Relaxed surfaces of Ba2CrNbO6 (P63/mmc)

Miller indices refer to the conventional cell with roughly a = 5.8 Å, c = 19.0 Å. A slab's termination, or an adsorbate's site, needn't be the most stable one. Unless it was free, the lattice is the bulk crystal's, which may come from another functional.

A (11-20) slab (32 Ba, 16 Cr, 16 Nb and 96 O atoms), relaxed in r2SCAN+U:
160
Lattice="9.9579 0 0 0 18.8415 0 0 0 27.2991" pbc="T T F"
O 4.161 7.081 8.065
O 5.797 11.761 8.065
O 4.299 2.441 8.202
O 0.884 4.715 8.177
O 9.074 14.126 8.177
O 5.659 16.401 8.202
O 7.51 9.211 8.303
O 2.448 9.631 8.303
Ba 3.237 4.851 9.16
Nb 3.317 8.247 9.198
Ba 0 9.421 9.204
Nb 6.641 10.595 9.198
Ba 6.721 13.991 9.159
O 4.979 0 9.301
O 1.692 2.147 9.273
O 8.532 4.67 9.309
Ba 6.522 7.007 9.286
Ba 3.436 11.836 9.286
O 1.427 14.172 9.309
O 8.266 16.694 9.274
Nb 3.479 1.371 9.432
Cr 0.143 3.498 9.391
Cr 0.109 5.914 9.41
O 1.625 7.169 9.409
O 8.333 11.673 9.409
Cr 9.849 12.927 9.41
Cr 9.815 15.343 9.391
Nb 6.479 17.471 9.432
Ba 0 0 9.459
Ba 6.683 2.753 9.454
O 4.979 9.421 9.515
Ba 3.276 16.089 9.454
O 7.466 0.184 10.488
O 2.492 18.658 10.489
O 9.144 2.257 10.676
O 0.769 4.702 10.719
O 9.074 7.19 10.682
O 0.884 11.651 10.682
O 9.189 14.14 10.72
O 0.814 16.584 10.676
O 5.712 4.702 10.847
O 4.125 7.133 10.811
O 5.833 11.709 10.81
O 4.246 14.14 10.847
O 4.092 2.245 10.929
O 5.866 16.596 10.929
O 2.463 9.346 11.03
O 7.496 9.496 11.03
O 0 0 12.064
Nb 8.314 8.203 12.145
Nb 1.644 10.639 12.146
Nb 8.283 1.194 12.173
O 6.683 2.309 12.162
O 3.489 4.718 12.235
Ba 8.303 4.728 12.227
Cr 4.975 5.991 12.166
Ba 1.739 6.84 12.189
O 6.682 7.128 12.198
Ba 4.979 9.421 12.188
O 3.275 11.713 12.198
Ba 8.219 12.001 12.189
Cr 4.983 12.852 12.166
Ba 1.655 14.114 12.227
O 6.469 14.124 12.234
O 3.275 16.533 12.162
Nb 1.675 17.648 12.173
Ba 4.979 0 12.289
Ba 1.667 2.668 12.299
Cr 4.992 3.485 12.266
O 0 9.421 12.283
Cr 4.966 15.357 12.266
Ba 8.291 16.174 12.299
O 2.477 0.084 13.424
O 7.481 18.758 13.424
O 9.12 2.267 13.547
O 5.774 4.736 13.492
O 4.184 14.106 13.491
O 0.839 16.575 13.547
O 9.163 7.077 13.569
O 0.795 11.764 13.569
O 4.184 2.343 13.73
O 5.774 16.498 13.73
O 0.795 4.685 13.808
O 4.141 7.154 13.752
O 5.818 11.688 13.752
O 9.163 14.157 13.808
O 7.456 9.337 13.875
O 2.502 9.504 13.875
O 4.979 0 15.016
Cr 0.013 5.936 15.033
Ba 6.646 6.753 15
Ba 0 9.421 15.01
Ba 3.312 12.089 15
Cr 9.945 12.905 15.033
Ba 0 0 15.111
O 1.703 2.293 15.101
Ba 6.718 2.58 15.11
Cr 9.954 3.43 15.133
Ba 3.324 4.693 15.073
O 8.468 4.703 15.065
O 1.704 7.112 15.137
Nb 3.304 8.227 15.126
Nb 6.654 10.614 15.126
O 8.254 11.729 15.137
O 1.49 14.139 15.065
Ba 6.634 14.149 15.073
Cr 0.004 15.411 15.133
Ba 3.24 16.261 15.11
O 8.254 16.549 15.101
Nb 3.335 1.218 15.154
O 4.979 9.421 15.235
Nb 6.623 17.624 15.154
O 7.441 0.075 16.269
O 2.517 18.767 16.269
O 9.071 7.175 16.37
O 0.887 11.666 16.37
O 9.104 2.288 16.489
O 0.733 4.719 16.452
O 9.225 14.122 16.452
O 0.854 16.554 16.489
O 4.095 2.23 16.617
O 5.748 4.719 16.58
O 4.165 7.163 16.623
O 5.793 11.678 16.623
O 4.21 14.123 16.579
O 5.863 16.611 16.617
O 2.487 9.237 16.811
O 7.471 9.604 16.811
O 0 0 17.784
Ba 1.704 6.668 17.845
Ba 4.979 9.421 17.84
Ba 8.255 12.174 17.845
O 6.604 2.252 17.89
Cr 5.088 3.507 17.889
Cr 5.122 5.922 17.908
Nb 8.458 8.05 17.867
Nb 1.5 10.792 17.867
Cr 4.836 12.919 17.908
Cr 4.87 15.335 17.889
O 3.354 16.59 17.89
Ba 1.543 2.414 18.014
O 3.553 4.751 17.99
O 6.671 7.274 18.026
O 0 9.421 17.998
O 3.287 11.568 18.025
O 6.406 14.091 17.99
Ba 8.415 16.427 18.013
Ba 4.979 0 18.095
Nb 8.296 1.174 18.101
Ba 8.216 4.569 18.14
Ba 1.742 14.272 18.14
Nb 1.662 17.667 18.101
O 2.531 0.21 18.996
O 7.427 18.631 18.996
O 5.863 4.706 19.122
O 9.278 6.98 19.097
O 0.68 11.861 19.097
O 4.095 14.136 19.122
O 9.14 2.34 19.234
O 0.818 16.501 19.235

A (11-20) slab (32 Ba, 16 Cr, 16 Nb and 96 O atoms, net moment 4 μB), relaxed in r2SCAN+U with the first 64 atoms held:
160
Lattice="9.9579 0 0 0 18.8415 0 0 0 27.1846" pbc="T T F"
O 0 0 12.238
Ba 4.979 0 12.238
Nb 8.298 1.214 12.238
O 6.668 2.284 12.238
Ba 1.66 2.655 12.238
Cr 4.98 3.448 12.238
O 3.482 4.71 12.238
Ba 8.299 4.71 12.238
Cr 4.98 5.972 12.238
Ba 1.66 6.765 12.238
O 6.668 7.137 12.238
Nb 8.298 8.207 12.238
O 0 9.421 12.238
Ba 4.979 9.421 12.238
Nb 1.659 10.635 12.238
O 3.29 11.704 12.238
Ba 8.298 12.076 12.238
Cr 4.978 12.869 12.238
Ba 1.659 14.131 12.238
O 6.476 14.131 12.238
Cr 4.978 15.393 12.238
Ba 8.298 16.186 12.238
O 3.29 16.558 12.238
Nb 1.659 17.628 12.238
O 5.728 4.71 13.535
O 4.23 14.131 13.535
O 9.113 2.283 13.65
O 9.113 7.138 13.65
O 0.845 11.704 13.65
O 0.845 16.559 13.65
O 2.489 0 13.675
O 7.468 0 13.675
O 4.134 2.283 13.7
O 4.134 7.138 13.7
O 2.489 9.421 13.675
O 7.468 9.421 13.675
O 5.824 11.704 13.7
O 5.824 16.559 13.7
O 0.749 4.71 13.815
O 9.209 14.131 13.815
Ba 0 0 15.112
O 4.979 0 15.112
Nb 3.319 1.214 15.112
O 1.689 2.284 15.112
Ba 6.639 2.655 15.112
Cr 0.001 3.448 15.112
Ba 3.32 4.71 15.112
O 8.461 4.71 15.112
Cr 0.001 5.972 15.112
Ba 6.639 6.765 15.112
O 1.689 7.137 15.112
Nb 3.319 8.207 15.112
Ba 0 9.421 15.112
O 4.979 9.421 15.112
Nb 6.638 10.635 15.112
O 8.269 11.704 15.112
Ba 3.319 12.076 15.112
Cr -0.001 12.869 15.112
O 1.497 14.131 15.112
Ba 6.638 14.131 15.112
Cr -0.001 15.393 15.112
Ba 3.319 16.186 15.112
O 8.269 16.558 15.112
Nb 6.638 17.628 15.112
O 9.287 2.296 8.113
O 0.671 11.717 8.113
O 4.187 2.394 8.21
O 4.278 6.937 8.203
O 5.771 11.815 8.21
O 5.68 16.357 8.203
O 0.871 4.561 8.338
O 2.523 9.393 8.288
O 7.492 9.363 8.286
O 9.087 13.982 8.338
O 2.466 18.784 8.286
O 7.435 18.814 8.288
O 9.218 6.766 8.371
O 0.74 16.187 8.371
Ba 0.03 9.245 9.129
Ba 9.928 18.665 9.129
Ba 6.616 2.284 9.201
Cr 9.921 3.225 9.234
Ba 6.702 7.009 9.244
Ba 3.342 11.705 9.201
Cr 0.037 12.646 9.234
Ba 3.256 16.43 9.244
Nb 3.32 1.204 9.294
Nb 3.423 8.131 9.273
Nb 6.638 10.625 9.294
Nb 6.535 17.551 9.273
Ba 3.345 4.659 9.352
Cr 0.182 5.848 9.366
Ba 6.613 14.08 9.352
Cr 9.776 15.269 9.366
O 8.635 4.499 9.479
O 1.686 6.964 9.515
O 1.323 13.92 9.479
O 8.272 16.384 9.515
O 1.602 2.359 9.601
O 5.005 9.391 9.569
O 8.356 11.78 9.601
O 4.953 18.812 9.569
O 0.701 4.841 10.836
O 9.257 14.262 10.836
O 9.159 2.313 10.854
O 5.729 4.714 10.947
O 9.128 7.09 10.934
O 0.799 11.734 10.854
O 4.229 14.135 10.947
O 0.83 16.51 10.934
O 2.451 0.011 11.008
O 7.521 0.001 11.002
O 4.111 2.271 10.954
O 4.107 7.151 10.964
O 2.437 9.422 11.002
O 7.507 9.432 11.008
O 5.847 11.692 10.954
O 5.851 16.571 10.964
O 0.791 4.709 16.491
O 9.167 14.13 16.491
O 4.155 2.233 16.629
O 4.152 7.188 16.628
O 5.803 11.654 16.629
O 5.806 16.609 16.628
O 5.896 4.71 16.668
O 4.062 14.131 16.668
O 9.254 2.401 16.838
O 9.247 7.026 16.83
O 0.704 11.821 16.838
O 0.711 16.446 16.83
O 2.463 0.221 16.891
O 2.467 9.208 16.88
O 7.495 9.642 16.891
O 7.491 18.629 16.88
Ba 4.982 0.004 17.942
Nb 8.345 1.156 17.873
Ba 1.846 2.768 17.877
Ba 1.845 6.658 17.871
Nb 8.337 8.264 17.876
Ba 4.976 9.425 17.942
Nb 1.613 10.576 17.873
Ba 8.112 12.189 17.877
Ba 8.113 16.079 17.871
Nb 1.621 17.685 17.876
Ba 8.028 4.709 17.981
Ba 1.93 14.13 17.981
Cr 5.057 3.434 18.094
O 3.489 4.712 18.055
Cr 5.06 5.984 18.089
Cr 4.901 12.855 18.094
O 6.469 14.133 18.055
Cr 4.898 15.405 18.089
O 6.745 2.129 18.169
O 6.737 7.29 18.162
O 0.006 9.412 18.25
O 3.213 11.55 18.169
O 3.221 16.711 18.162
O 9.951 18.833 18.25
O 5.876 4.711 19.265
O 4.082 14.132 19.265

A (10-10) slab (32 Ba, 16 Cr, 16 Nb and 96 O atoms), relaxed in r2SCAN+U:
160
Lattice="5.7496 0 0 0 18.8415 0 0 0 37.2141" pbc="T T F"
O 1.241 4.797 8.027
O 4.508 4.797 8.027
Cr 0 3.576 8.688
Cr 0 6.007 8.765
Ba 0 18.826 8.782
O 2.875 18.612 8.916
O 1.403 2.192 9.401
O 4.346 2.192 9.401
O 1.465 7.21 9.589
O 4.285 7.21 9.589
Ba 2.875 4.684 9.993
Nb 2.875 1.243 10.161
O 0 4.727 10.223
O 0 16.574 10.341
Nb 2.875 8.083 10.432
O 0 11.924 10.479
Ba 2.875 11.857 10.519
Ba 2.875 16.509 10.47
O 1.518 9.575 11.041
O 4.231 9.575 11.041
O 1.4 18.832 11.192
O 4.35 18.832 11.192
Nb 0 10.626 11.834
O 2.875 2.282 11.872
Ba 0 2.663 11.961
Ba 0 6.704 12.024
O 2.875 7.168 12.036
O 2.875 14.104 12.014
Nb 0 17.65 11.974
Ba 0 14.126 12.137
O 1.423 11.686 12.81
O 4.327 11.686 12.81
O 1.432 16.535 12.775
O 4.317 16.535 12.775
O 1.571 4.704 12.908
O 4.179 4.704 12.908
Ba 2.875 0.035 13.618
Cr 2.875 3.425 13.588
O 0 9.345 13.573
Cr 2.875 12.849 13.626
Cr 2.875 15.388 13.607
Cr 2.875 5.928 13.681
Ba 2.875 9.448 13.67
O 0 18.774 13.71
O 1.571 14.128 14.339
O 4.179 14.128 14.339
O 1.408 2.255 14.453
O 4.341 2.255 14.453
O 1.418 7.108 14.509
O 4.331 7.108 14.509
O 2.875 4.661 15.139
Nb 0 1.209 15.288
Ba 0 4.7 15.306
Nb 0 8.205 15.267
O 2.875 11.734 15.326
Ba 0 12.019 15.279
Ba 0 16.21 15.307
O 2.875 16.543 15.301
O 1.448 0.001 16.145
O 4.302 0.001 16.145
O 1.433 9.442 16.092
O 4.316 9.442 16.092
O 0 2.287 16.916
Ba 2.875 2.65 16.941
O 0 7.153 16.931
Ba 2.875 14.123 16.946
Nb 2.875 17.623 16.936
Ba 2.875 6.763 16.961
Nb 2.875 10.63 16.958
O 0 14.123 17.099
O 1.464 11.696 17.769
O 4.286 11.696 17.769
O 1.463 16.549 17.751
O 4.287 16.549 17.751
O 1.299 4.708 17.867
O 4.451 4.708 17.867
Cr 0 3.445 18.612
Cr 0 5.97 18.612
Ba 0 9.41 18.6
O 2.875 9.394 18.576
Cr 0 12.866 18.602
Cr 0 15.391 18.602
Ba 0 18.831 18.614
O 2.875 18.815 18.638
O 1.299 14.129 19.347
O 4.451 14.129 19.347
O 1.464 2.276 19.445
O 4.286 2.276 19.445
O 1.463 7.128 19.463
O 4.287 7.128 19.463
O 0 4.702 20.115
Nb 2.875 1.209 20.256
Ba 2.875 4.702 20.268
Nb 2.875 8.203 20.278
O 0 11.707 20.298
Ba 2.875 12.071 20.273
Ba 2.875 16.184 20.253
O 0 16.574 20.283
O 1.433 0.021 21.122
O 4.316 0.021 21.122
O 1.448 9.422 21.07
O 4.302 9.422 21.07
O 2.875 2.313 21.888
Ba 0 2.598 21.935
Ba 0 6.79 21.908
O 2.875 7.122 21.913
Nb 0 10.63 21.926
Ba 0 14.121 21.908
Nb 0 17.626 21.947
O 2.875 14.081 22.075
O 1.418 16.529 22.705
O 4.331 16.529 22.705
O 1.408 11.676 22.761
O 4.341 11.676 22.761
O 1.571 4.707 22.875
O 4.179 4.707 22.875
Ba 2.875 0.028 23.544
O 0 9.353 23.504
Cr 2.875 15.348 23.533
Cr 2.875 3.428 23.589
Cr 2.875 5.967 23.607
Ba 2.875 9.456 23.596
Cr 2.875 12.846 23.626
O 0 18.766 23.641
O 1.571 14.125 24.306
O 4.179 14.125 24.306
O 1.423 2.266 24.404
O 4.327 2.266 24.404
O 1.432 7.114 24.439
O 4.317 7.114 24.439
Ba 0 4.705 25.077
O 2.875 4.684 25.201
Nb 0 8.229 25.24
Ba 0 16.125 25.19
O 2.875 16.589 25.178
O 2.875 11.702 25.342
Ba 0 12.084 25.253
Nb 0 1.205 25.38
O 1.4 9.411 26.022
O 4.35 9.411 26.022
O 1.518 0.155 26.173
O 4.231 0.155 26.173
Ba 2.875 2.436 26.695
O 0 2.503 26.735
Ba 2.875 7.088 26.745
Nb 2.875 17.504 26.782
O 0 7.153 26.873
O 0 14.148 26.991
Nb 2.875 10.664 27.053
Ba 2.875 14.105 27.221
O 1.465 16.631 27.626
O 4.285 16.631 27.626
O 1.403 11.613 27.813
O 4.346 11.613 27.813
O 2.875 9.192 28.298
Ba 0 9.405 28.432
Cr 0 15.427 28.449
Cr 0 12.996 28.526
O 1.241 14.217 29.187
O 4.508 14.217 29.187

A (11-22) slab (32 Ba, 16 Cr, 16 Nb and 96 O atoms), relaxed in r2SCAN+U:
160
Lattice="9.9579 0 0 0 19.6993 0 0 0 28.1668" pbc="T T F"
O 4.467 19.497 7.877
O 0.651 10.909 8.251
O 0.45 8.107 8.577
Ba 9.862 17.748 8.674
O 4.144 12.979 8.836
O 1.545 0.437 8.949
O 0.857 3.187 8.89
Nb 1.534 9.475 9.034
Nb 3.182 19.22 9.1
O 3.306 10.348 9.27
Ba 8.265 10.607 9.428
O 0.68 15.427 9.431
Ba 6.619 0.924 9.49
O 4.198 5.356 9.497
Cr 0.04 1.665 9.615
Cr 4.856 11.415 9.642
O 2.643 17.488 9.566
Ba 1.793 12.722 9.785
O 8.471 2.831 9.935
O 6.467 12.631 9.914
Ba 3.17 3.007 10.025
O 7.64 17.384 9.972
O 2.581 7.793 10.209
O 9.003 0.041 10.296
O 7.481 7.489 10.28
Cr 0.092 3.949 10.433
Cr 4.921 13.746 10.359
O 4.05 0.141 10.62
Ba 6.575 5.002 10.637
O 5.839 9.885 10.571
Ba 8.26 14.599 10.648
O 0.824 9.878 10.744
O 3.316 14.967 10.705
O 1.654 5.112 10.8
Nb 3.337 6.227 10.86
Nb 1.686 15.941 10.961
Ba 0 7.347 11.19
O 0.71 2.349 11.268
O 4.256 12.229 11.27
O 0.162 17.37 11.254
O 5.681 2.403 11.369
O 9.22 12.223 11.371
Ba 5.015 17.136 11.356
O 5.002 7.231 11.515
Nb 6.585 8.456 11.586
Nb 8.287 18.273 11.568
O 6.651 19.376 11.825
O 5.872 14.659 11.914
O 9.087 4.768 12.046
O 8.243 9.541 11.984
O 0.858 14.637 12.043
O 4.088 4.719 12.146
Ba 3.323 9.772 12.086
Cr 4.967 0.804 12.347
Cr 9.926 10.656 12.348
Ba 1.615 19.683 12.253
O 7.531 16.811 12.642
O 2.539 16.925 12.552
O 3.467 1.989 12.71
Ba 8.288 1.998 12.742
O 1.486 11.847 12.696
Ba 6.625 11.776 12.735
O 2.436 6.91 12.858
O 7.506 6.929 12.959
Cr 4.95 3.219 13.069
Cr 0.001 13.055 13.07
O 9.118 19.056 13.248
O 8.25 14.167 13.324
Ba 1.716 4.072 13.401
O 6.673 4.304 13.417
O 5.791 9.126 13.38
Ba 3.266 13.783 13.386
O 4.169 18.981 13.39
O 0.79 9.111 13.492
Nb 8.3 5.372 13.751
Nb 6.627 15.165 13.754
O 5.771 1.599 13.895
O 9.163 11.503 13.923
O 5.001 16.389 13.955
Ba 4.957 6.472 14.08
Ba 9.936 16.364 14.087
O 0.022 6.447 14.212
O 4.185 11.333 14.244
O 0.792 1.538 14.272
Nb 1.648 7.672 14.413
Nb 3.321 17.465 14.416
O 5.769 13.726 14.675
O 9.148 3.855 14.776
O 3.271 8.669 14.843
Ba 8.245 9.053 14.781
O 0.812 13.711 14.786
O 1.694 18.532 14.75
Ba 6.695 18.765 14.766
O 4.139 3.78 14.919
Cr 4.98 9.781 15.097
Cr 9.929 19.618 15.098
O 2.528 15.907 15.208
O 7.415 15.927 15.308
Ba 3.309 1.139 15.425
Ba 1.646 11.061 15.432
O 8.446 1.148 15.457
O 2.552 6.026 15.525
O 6.465 10.989 15.471
O 7.518 5.911 15.615
Cr 9.946 2.333 15.82
Cr 4.947 12.181 15.818
Ba 6.594 3.153 15.914
O 9.067 18.117 16.021
O 5.837 8.2 16.123
Ba 8.302 13.064 16.081
O 4.108 18.068 16.121
O 3.264 13.295 16.182
O 1.672 3.461 16.342
O 0.893 8.177 16.253
Nb 3.308 4.563 16.599
Nb 1.606 14.38 16.581
O 0.023 15.606 16.652
O 0.702 0.734 16.798
Ba 0.036 5.7 16.811
O 4.242 10.613 16.796
O 5.689 0.789 16.899
O 5.141 5.466 16.913
O 9.235 10.607 16.897
Ba 4.979 15.49 16.977
Nb 6.665 6.896 17.206
Nb 8.315 16.609 17.307
O 5.803 12.958 17.422
O 6.633 17.725 17.367
O 9.029 2.996 17.547
O 8.295 7.87 17.462
Ba 3.281 8.237 17.519
Ba 1.596 17.834 17.529
O 0.86 12.951 17.596
Cr 5.071 18.887 17.734
Cr 9.9 9.091 17.807
O 4.024 3.096 17.871
O 2.502 15.347 17.886
O 7.56 15.043 17.958
Ba 8.149 0.13 18.142
O 3.492 0.306 18.231
O 2.661 5.453 18.194
O 1.488 10.205 18.253
Ba 6.772 10.115 18.382
Cr 9.835 11.422 18.525
Cr 5.019 1.472 18.552
O 7.622 5.348 18.6
Ba 1.64 2.214 18.677
O 5.659 7.41 18.736
Ba 3.286 12.229 18.739
O 9.177 17.481 18.67
O 8.285 12.489 18.897
Nb 8.161 3.616 19.067
Nb 6.513 13.362 19.132
O 6.524 2.7 19.218
O 9.123 9.858 19.331
O 5.836 19.649 19.277
Ba 4.883 5.089 19.493
O 5.429 14.73 19.589
O 5.63 11.928 19.916
O 9.446 3.34 20.29

A (10-12) slab (32 Ba, 16 Cr, 16 Nb and 96 O atoms), relaxed in r2SCAN+U with the first 99 atoms held:
160
Lattice="5.7496 0 0 0 21.3111 0 0 0 35.2493" pbc="T T F"
O 0 3.423 12.302
O 1.463 19.259 12.33
O 4.287 19.259 12.33
Ba 2.875 3.081 12.45
Cr 2.875 10.028 12.531
Cr 0 20.684 12.533
O 1.297 0.838 12.605
O 4.452 0.838 12.605
Nb 0 5.131 13.244
O 2.875 11.844 13.266
Ba 0 11.919 13.409
O 0 14.827 13.717
O 1.412 9.393 13.823
O 4.338 9.393 13.823
Ba 2.875 14.512 13.916
O 0 6.979 14.143
Ba 2.875 6.979 14.143
Ba 0 17.635 14.143
O 2.875 17.635 14.143
Ba 2.875 20.758 14.371
O 1.412 4.566 14.463
O 4.338 4.566 14.463
O 0 20.443 14.57
Ba 0 2.04 14.878
O 2.875 2.115 15.021
Nb 0 8.828 15.043
O 1.297 13.12 15.682
O 4.452 13.12 15.682
Cr 2.875 3.931 15.755
Ba 2.875 10.878 15.837
Cr 0 14.586 15.754
O 0 10.536 15.985
O 1.463 16.011 15.957
O 4.287 16.011 15.957
Nb 2.875 17.337 16.178
O 1.437 8.143 16.344
O 4.312 8.143 16.344
O 1.437 18.798 16.344
O 4.312 18.798 16.344
Nb 0 20.259 16.511
O 1.412 0.274 16.732
O 4.338 0.274 16.732
O 2.875 5.75 16.704
Cr 2.875 1.7 16.935
Ba 0 5.408 16.852
Cr 0 12.354 16.933
O 1.577 3.165 17.007
O 4.172 3.165 17.007
Nb 2.875 7.457 17.645
O 0 14.17 17.668
Ba 2.875 14.246 17.811
O 2.875 17.153 18.119
O 1.463 11.719 18.225
O 4.287 11.719 18.225
Ba 0 16.838 18.318
Ba 0 9.306 18.545
O 2.875 9.306 18.545
O 0 19.961 18.545
Ba 2.875 19.961 18.545
Ba 0 1.774 18.773
O 1.463 6.893 18.865
O 4.287 6.893 18.865
O 2.875 1.459 18.972
Ba 2.875 4.366 19.28
O 0 4.442 19.423
Nb 2.875 11.155 19.445
O 1.577 15.447 20.084
O 4.172 15.447 20.084
Cr 0 6.257 20.157
Ba 0 13.204 20.239
Cr 2.875 16.912 20.156
O 2.875 12.862 20.387
O 1.412 18.338 20.359
O 4.338 18.338 20.359
Nb 0 19.664 20.58
O 1.437 10.469 20.746
O 4.312 10.469 20.746
O 1.437 21.125 20.746
O 4.312 21.125 20.746
Nb 2.875 1.275 20.913
O 1.463 2.601 21.134
O 4.287 2.601 21.134
O 0 8.076 21.106
Cr 0 4.026 21.337
Ba 2.875 7.734 21.254
Cr 2.875 14.681 21.335
O 1.297 5.491 21.409
O 4.452 5.491 21.409
Nb 0 9.784 22.047
O 2.875 16.497 22.07
Ba 0 16.572 22.213
O 0 19.48 22.521
O 1.412 14.046 22.627
O 4.338 14.046 22.627
Ba 2.875 19.165 22.72
Ba 0 0.977 22.947
O 2.875 0.977 22.947
O 0 11.632 22.947
Ba 2.875 11.632 22.947
O 2.875 2.639 7.36
Nb 2.875 2.931 9.081
O 2.875 4.728 9.63
O 1.431 7.13 9.573
O 4.319 7.13 9.573
Ba 0 5.008 9.737
O 1.424 2.176 10.025
O 4.325 2.176 10.025
Ba 0 18.422 10.18
O 2.875 18.358 10.18
Nb 2.875 6.713 10.601
O 0 20.991 10.618
Ba 2.875 21.107 10.614
Ba 0 8.758 11.039
Cr 0 1.59 11.299
O 1.606 10.96 11.322
O 4.144 10.96 11.322
Cr 2.875 12.25 11.439
O 1.423 13.737 11.573
O 4.327 13.737 11.573
O 2.875 8.295 11.688
O 1.356 16.52 11.802
O 4.393 16.52 11.802
Nb 0 14.949 11.87
O 1.435 5.759 11.987
O 4.314 5.759 11.987
Nb 2.875 17.896 11.985
Ba 2.875 4.076 23.134
O 1.419 9.236 23.322
O 4.33 9.236 23.322
O 0 3.826 23.492
Ba 0 6.714 23.779
O 2.875 6.686 23.834
Nb 0 13.382 24.045
Cr 2.875 8.479 24.453
Ba 2.875 15.211 24.507
O 1.382 17.806 24.585
O 4.368 17.806 24.585
Cr 0 19.246 24.597
O 1.449 20.655 24.786
O 4.3 20.655 24.786
O 0 15.226 24.939
Nb 2.875 0.738 24.954
O 1.369 12.572 25.037
O 4.38 12.572 25.037
O 1.475 2.124 25.161
O 4.275 2.124 25.161
Nb 0 3.722 25.477
Ba 0 10.276 25.53
O 1.477 4.922 25.726
O 4.273 4.922 25.726
Cr 2.875 6.449 25.718
O 1.598 7.887 25.729
O 4.152 7.887 25.729
Cr 0 16.998 25.653
Ba 2.875 18.95 26.437
O 0 18.847 26.545
Ba 0 0.364 26.856
O 2.875 0.469 26.927
O 0 2.984 27.262
Ba 2.875 3.193 27.268
